Relaxed crystal structures

RbSc3O5 (R32), relaxed in r2SCAN:
{"group": "R32", "cell": {"a": 5.452, "c": 28.588}, "sites": [["Rb", "6c", 0, 0, 0.1716], ["Sc", "6c", 0, 0, 0.0495], ["Sc", "6c", 0, 0, 0.2972], ["Sc", "6c", 0, 0, 0.4303], ["O", "9d", 0.3104, 0, 0], ["O", "18f", 0.3445, 0.3138, 0.0827], ["O", "3b", 0, 0, 0.5]]}

RbSc3O5 (Pnma), relaxed in r2SCAN:
{"group": "Pnma", "cell": {"a": 9.763, "b": 3.197, "c": 16.096}, "sites": [["Rb", "4c", 0.0388, 0.25, 0.125], ["Sc", "4c", 0.0961, 0.25, 0.6618], ["Sc", "4c", 0.1937, 0.25, 0.3173], ["Sc", "4c", 0.3487, 0.25, 0.9883], ["O", "4c", 0.025, 0.25, 0.4203], ["O", "4c", 0.2214, 0.25, 0.5545], ["O", "4c", 0.2227, 0.25, 0.8897], ["O", "4c", 0.3205, 0.25, 0.218], ["O", "4c", 0.4216, 0.25, 0.7715]]}

CsSc3O5 (R32), relaxed in r2SCAN:
{"group": "R32", "cell": {"a": 5.51, "c": 29.199}, "sites": [["Cs", "6c", 0, 0, 0.1734], ["Sc", "6c", 0, 0, 0.0486], ["Sc", "6c", 0, 0, 0.299], ["Sc", "6c", 0, 0, 0.4301], ["O", "9d", 0.3081, 0, 0], ["O", "18f", 0.3446, 0.3209, 0.0799], ["O", "3b", 0, 0, 0.5]]}

RbSc3O5 (Cmcm), relaxed in r2SCAN:
{"group": "Cmcm", "cell": {"a": 4.158, "b": 20.135, "c": 6.38}, "sites": [["Rb", "4c", 0, 0.2255, 0.25], ["Sc", "4a", 0, 0, 0], ["Sc", "4c", 0, 0.5929, 0.25], ["Sc", "4c", 0, 0.4029, 0.25], ["O", "4b", 0, 0.5, 0], ["O", "4c", 0, 0.0683, 0.25], ["O", "4c", 0, 0.932, 0.25], ["O", "8f", 0, 0.6518, 0.0044]]}

CsSc3O5 (P21/m), relaxed in r2SCAN:
{"group": "P2_1/m", "cell": {"a": 8.24, "b": 3.263, "c": 10.683, "beta": 100.92}, "sites": [["Cs", "2e", 0.7301, 0.25, 0.38], ["Sc", "2e", 0.8872, 0.25, 0.0834], ["Sc", "2e", 0.4076, 0.25, 0.096], ["Sc", "2e", 0.1859, 0.75, 0.2698], ["O", "2e", 0.1425, 0.25, 0.0718], ["O", "2e", 0.6363, 0.25, 0.0462], ["O", "2e", 0.9304, 0.75, 0.1997], ["O", "2e", 0.4165, 0.75, 0.216], ["O", "2e", 0.2021, 0.25, 0.3756]]}

CsSc3O5 (Pmmm), relaxed in PBEsol:
{"group": "Pmmm", "cell": {"a": 3.235, "b": 4.114, "c": 9.771}, "sites": [["Cs", "1d", 0.5, 0, 0.5], ["Sc", "1a", 0, 0, 0], ["Sc", "2t", 0.5, 0.5, 0.1942], ["O", "1e", 0, 0.5, 0], ["O", "2s", 0.5, 0, 0.1391], ["O", "2r", 0, 0.5, 0.3083]]}
